Relaxed surfaces of NdMg3 (Fm-3m)

Miller indices refer to the conventional cell with roughly a = 7.4 Å. A slab's termination, or an adsorbate's site, needn't be the most stable one. Unless it was free, the lattice is the bulk crystal's, which may come from another functional.

A (110) slab (9 Mg and 3 Nd atoms), relaxed in RPBE:
12
Lattice="5.3056 0 0 0 7.5033 0 0 0 20.8256" pbc="T T F"
Mg 2.653 1.957 7.625
Mg 2.653 5.546 7.625
Nd 0 0 7.795
Mg 0 3.752 7.957
Mg 2.653 0 10.413
Mg 0 1.842 10.413
Nd 2.653 3.752 10.413
Mg 0 5.662 10.413
Mg 0 3.752 12.869
Nd 0 0 13.031
Mg 2.653 1.957 13.2
Mg 2.653 5.546 13.2

A (110) slab with H added as an adsorbate (1 H, 9 Mg and 3 Nd atoms), relaxed in RPBE with the first 8 atoms held:
13
Lattice="5.3056 0 0 0 7.5033 0 0 0 20.8256" pbc="T T F"
Mg 2.653 1.957 6.375
Mg 2.653 5.546 6.375
Nd 0 0 6.545
Mg 0 3.752 6.707
Mg 2.653 0 9.163
Mg 0 1.842 9.163
Nd 2.653 3.752 9.163
Mg 0 5.662 9.163
Mg 0.076 3.679 11.677
Nd 0.049 0.085 11.788
Mg 2.732 5.557 11.912
Mg 2.807 1.985 11.96
H 4.656 2.039 12.796

A (110) slab with H added as an adsorbate (1 H, 9 Mg and 3 Nd atoms), relaxed in RPBE with the first 8 atoms held:
13
Lattice="5.3056 0 0 0 7.5033 0 0 0 20.8256" pbc="T T F"
Mg 2.653 1.957 6.375
Mg 2.653 5.546 6.375
Nd 0 0 6.545
Mg 0 3.752 6.707
Mg 2.653 0 9.163
Mg 0 1.842 9.163
Nd 2.653 3.752 9.163
Mg 0 5.662 9.163
Mg 0 3.752 11.666
Nd 0 0.003 11.837
Mg 2.653 2.063 11.923
Mg 2.653 5.439 11.923
H 2.653 0.002 12.506
